Relaxed structures: R-3c Ti2O3(11-20) on Fm-3m Cu(111)

2 cells of Ti2O3(11-20) on 15 of Cu(111), with [2-201] along [01-1]; the film is strained by +2.3% and +0.0% in the plane and −1.0% along its normal. The learned potential PET-MAD placed the film on the substrate, for up to three pairs of terminations. DFT then relaxed up to 6 Å on each side of the interface, with the rest of the substrate held and the rest of the film rigid, and the same atoms of each slab alone.

The interface (90 Cu, 60 O and 40 Ti atoms), relaxed in r2SCAN+rVV10:
190
Lattice="-3.7859 -6.5574 0 8.8338 -6.5574 0 0 0 38.4" pbc="T T F"
Cu 2.525 -10.205 7.422
Cu 5.048 -10.205 7.422
Cu -1.261 -8.019 7.422
Cu 1.262 -8.019 7.422
Cu 3.787 -8.019 7.422
Cu 6.31 -8.019 7.422
Cu -2.523 -5.834 7.422
Cu 0.001 -5.834 7.422
Cu 2.525 -5.834 7.422
Cu 5.048 -5.834 7.422
Cu 7.572 -5.834 7.422
Cu -1.261 -3.648 7.422
Cu 1.262 -3.648 7.422
Cu 3.787 -3.648 7.422
Cu 0.001 -1.462 7.422
Cu 5.048 -11.663 9.449
Cu 1.262 -9.477 9.449
Cu 3.786 -9.477 9.449
Cu 6.31 -9.477 9.449
Cu -2.524 -7.291 9.449
Cu 0 -7.291 9.449
Cu 2.524 -7.291 9.449
Cu 5.048 -7.291 9.449
Cu 7.572 -7.291 9.449
Cu -1.262 -5.106 9.449
Cu 1.262 -5.106 9.449
Cu 3.786 -5.106 9.449
Cu 6.31 -5.106 9.449
Cu 0 -2.92 9.449
Cu 2.524 -2.92 9.449
Cu 3.791 -10.927 11.482
Cu 0.005 -8.741 11.482
Cu 2.529 -8.741 11.482
Cu 5.053 -8.741 11.482
Cu -3.781 -6.555 11.482
Cu -1.257 -6.555 11.482
Cu 1.267 -6.555 11.482
Cu 3.791 -6.555 11.482
Cu 6.315 -6.555 11.482
Cu -2.519 -4.369 11.482
Cu 0.005 -4.369 11.482
Cu 2.529 -4.369 11.482
Cu 5.053 -4.369 11.482
Cu -1.257 -2.184 11.482
Cu 1.267 -2.184 11.482
Cu 2.529 -10.184 13.514
Cu 5.051 -10.172 13.509
Cu -1.237 -8.02 13.526
Cu 3.771 -8.001 13.55
Cu 6.299 -8.011 13.51
Cu -2.497 -5.834 13.499
Cu 0.021 -5.819 13.533
Cu 5.039 -5.835 13.522
Cu 7.577 -5.829 13.496
Cu -1.259 -3.637 13.546
Cu 1.267 -3.643 13.547
Cu 3.795 -3.645 13.533
Cu 0.012 -1.464 13.498
Cu 1.271 -8.006 13.556
Cu 2.528 -5.824 13.557
Cu 5.079 -11.628 15.456
Cu -2.534 -7.302 15.528
Cu 7.55 -7.29 15.51
Cu 6.306 -5.094 15.499
Cu 1.252 -9.45 15.594
Cu 3.751 -9.447 15.599
Cu 6.292 -9.439 15.594
Cu -0.021 -7.259 15.595
Cu 5.026 -7.287 15.583
Cu -1.255 -5.084 15.584
Cu 1.253 -5.07 15.642
Cu 3.792 -5.098 15.616
Cu -0.013 -2.889 15.595
Cu 2.528 -2.908 15.588
Cu 2.502 -7.261 15.653
Cu 4.995 -13.061 17.428
Cu 3.838 -10.994 17.476
Cu 6.295 -10.913 17.594
Cu -1.357 -6.54 17.563
Cu 6.285 -6.532 17.555
Cu 5.12 -4.361 17.573
Cu 5.005 -8.762 17.669
Cu -0.024 -8.703 17.658
Cu 2.479 -8.679 17.731
Cu 7.579 -8.681 17.657
Cu 3.808 -6.601 17.725
Cu 1.204 -6.541 17.67
Cu -0.06 -4.281 17.721
Cu 2.571 -4.336 17.658
Cu 1.268 -2.225 17.657
O 2.19 -10.235 19.43
O -2.225 -7.005 19.44
O 0.616 -5.869 19.599
O 3.121 -4.852 19.612
O 5.052 -9.081 19.696
O 7.52 -8.194 19.679
Ti 6.837 -9.967 20.003
Ti -0.506 -7.379 20.039
Ti 5.731 -7.3 19.991
Ti 4.249 -3.337 20.038
Ti 3.921 -10.64 20.074
Ti 2.403 -6.646 20.131
Ti 8.655 -6.623 20.061
Ti 1.339 -4.069 20.111
O 5.686 -11.4 20.907
O 1.274 -8.119 20.928
O 6.88 -5.87 20.896
O 2.463 -2.598 20.922
O 4.114 -6.985 21.103
O -0.369 -3.735 21.099
O 1.866 -5.357 21.744
O 3.492 -9.79 21.913
O 6.292 -8.644 21.857
O -0.928 -6.524 21.905
O 4.669 -4.195 21.904
O 0.246 -0.928 21.905
Ti 1.703 -9.03 22.622
Ti 4.573 -8.281 22.642
Ti -2.717 -5.755 22.604
Ti 3.614 -5.706 22.639
Ti 0.122 -5.013 22.642
Ti 6.457 -4.967 22.604
Ti -0.822 -2.439 22.646
Ti 2.035 -1.688 22.618
O 2.807 -7.492 23.409
O 5.355 -6.492 23.43
O -1.611 -4.231 23.432
O 0.935 -3.227 23.411
O 4.393 -11.918 23.562
O -0.023 -8.639 23.568
O 2.185 -10.278 24.223
O -2.232 -7.002 24.222
O 4.987 -9.151 24.382
O 7.588 -8.124 24.382
O 0.575 -5.876 24.377
O 3.166 -4.843 24.378
Ti 6.763 -9.858 25.132
Ti 5.813 -7.419 25.134
Ti 2.346 -6.579 25.132
Ti 1.396 -4.14 25.134
Ti 3.92 -10.696 25.155
Ti -0.497 -7.418 25.155
Ti 8.654 -6.58 25.156
Ti 4.237 -3.301 25.156
O 5.69 -11.397 25.924
O 1.273 -8.119 25.924
O 6.886 -5.879 25.927
O 2.469 -2.601 25.927
O 4.08 -6.997 26.097
O -0.337 -3.719 26.097
O 6.287 -8.639 26.74
O 1.87 -5.36 26.74
O 3.538 -9.766 26.867
O -0.879 -6.488 26.867
O 4.62 -4.228 26.869
O 0.203 -0.949 26.869
Ti 1.769 -9.079 27.603
Ti -2.648 -5.8 27.603
Ti 6.388 -4.92 27.601
Ti 1.972 -1.641 27.601
Ti 4.551 -8.25 27.69
Ti 3.606 -5.749 27.689
Ti 0.135 -4.971 27.69
Ti -0.811 -2.47 27.689
O 4.395 -11.916 28.5
O -0.022 -8.637 28.5
O 2.789 -7.5 28.459
O 5.368 -6.495 28.459
O -1.628 -4.221 28.459
O 0.951 -3.217 28.459
O 2.184 -10.279 29.266
O -2.233 -7 29.266
O 5.046 -9.156 29.466
O 7.525 -8.116 29.468
O 0.629 -5.878 29.466
O 3.108 -4.838 29.468
Ti 3.958 -10.758 30.002
Ti -0.459 -7.479 30.002
Ti 8.613 -6.516 30.001
Ti 4.196 -3.238 30.001
Ti 5.718 -7.237 30.214
Ti 2.438 -6.758 30.209
Ti 1.301 -3.958 30.214
Ti -1.978 -3.479 30.209
O 5.662 -11.379 30.847
O 1.245 -8.1 30.847
O 6.908 -5.893 30.849
O 2.491 -2.614 30.849
O 4.077 -6.997 31.03
O -0.34 -3.719 31.03

The strained slab of R-3c Ti2O3(11-20) alone (60 O and 40 Ti atoms), relaxed in r2SCAN+rVV10:
100
Lattice="-3.7859 -6.5574 0 8.8338 -6.5574 0 0 0 25.6" pbc="T T F"
O 2.19 -10.278 6.944
O -2.227 -6.999 6.944
O 5.023 -9.181 7.064
O 7.559 -8.095 7.063
O 0.606 -5.902 7.063
O 3.142 -4.816 7.063
Ti 3.855 -10.552 7.7
Ti -0.562 -7.273 7.7
Ti 8.728 -6.725 7.7
Ti 4.311 -3.446 7.7
Ti 6.739 -9.772 7.901
Ti 5.843 -7.505 7.9
Ti 2.322 -6.493 7.901
Ti 1.426 -4.226 7.9
O 5.669 -11.365 8.521
O 1.253 -8.086 8.521
O 6.913 -5.911 8.522
O 2.496 -2.632 8.522
O 4.083 -6.998 8.719
O -0.334 -3.72 8.719
O 6.291 -8.638 9.439
O 1.874 -5.359 9.439
O 3.479 -9.783 9.489
O -0.937 -6.504 9.489
O 4.686 -4.215 9.489
O 0.269 -0.936 9.489
Ti 1.689 -9.036 10.235
Ti -2.728 -5.758 10.235
Ti 6.477 -4.962 10.235
Ti 2.06 -1.683 10.235
Ti 4.492 -8.239 10.324
Ti 3.673 -5.758 10.324
Ti 0.076 -4.96 10.324
Ti -0.743 -2.48 10.324
O 2.755 -7.485 11.057
O 5.411 -6.512 11.058
O -1.662 -4.207 11.057
O 0.994 -3.233 11.058
O 4.398 -11.917 11.197
O -0.019 -8.638 11.197
O 2.19 -10.278 11.851
O -2.227 -6.999 11.851
O 4.986 -9.146 12.033
O 7.597 -8.13 12.033
O 0.569 -5.867 12.033
O 3.18 -4.851 12.033
Ti 3.924 -10.696 12.806
Ti 6.766 -9.858 12.784
Ti -0.493 -7.418 12.806
Ti 5.817 -7.419 12.786
Ti 2.35 -6.579 12.784
Ti 8.658 -6.58 12.807
Ti 1.4 -4.14 12.786
Ti 4.241 -3.301 12.807
O 5.694 -11.397 13.575
O 1.277 -8.119 13.575
O 6.89 -5.879 13.579
O 2.473 -2.601 13.579
O 4.084 -6.997 13.749
O -0.333 -3.719 13.749
O 6.291 -8.638 14.392
O 1.874 -5.36 14.392
O 3.542 -9.766 14.519
O -0.875 -6.487 14.519
O 4.624 -4.228 14.521
O 0.207 -0.949 14.521
Ti 1.773 -9.079 15.255
Ti 4.555 -8.25 15.342
Ti -2.644 -5.8 15.255
Ti 3.61 -5.748 15.341
Ti 0.139 -4.971 15.342
Ti 6.393 -4.92 15.253
Ti -0.807 -2.47 15.341
Ti 1.976 -1.641 15.253
O 2.793 -7.5 16.11
O 5.372 -6.495 16.111
O -1.624 -4.221 16.11
O 0.955 -3.217 16.111
O 4.399 -11.916 16.152
O -0.018 -8.637 16.152
O 2.188 -10.278 16.917
O -2.229 -7 16.917
O 5.049 -9.156 17.118
O 7.529 -8.116 17.12
O 0.633 -5.878 17.118
O 3.112 -4.838 17.12
Ti 3.962 -10.758 17.654
Ti -0.455 -7.479 17.654
Ti 8.617 -6.516 17.652
Ti 4.2 -3.238 17.652
Ti 5.722 -7.237 17.866
Ti 2.442 -6.758 17.861
Ti 1.305 -3.958 17.866
Ti -1.974 -3.479 17.861
O 5.666 -11.379 18.499
O 1.249 -8.1 18.499
O 6.912 -5.893 18.501
O 2.495 -2.614 18.501
O 4.081 -6.997 18.682
O -0.336 -3.719 18.682
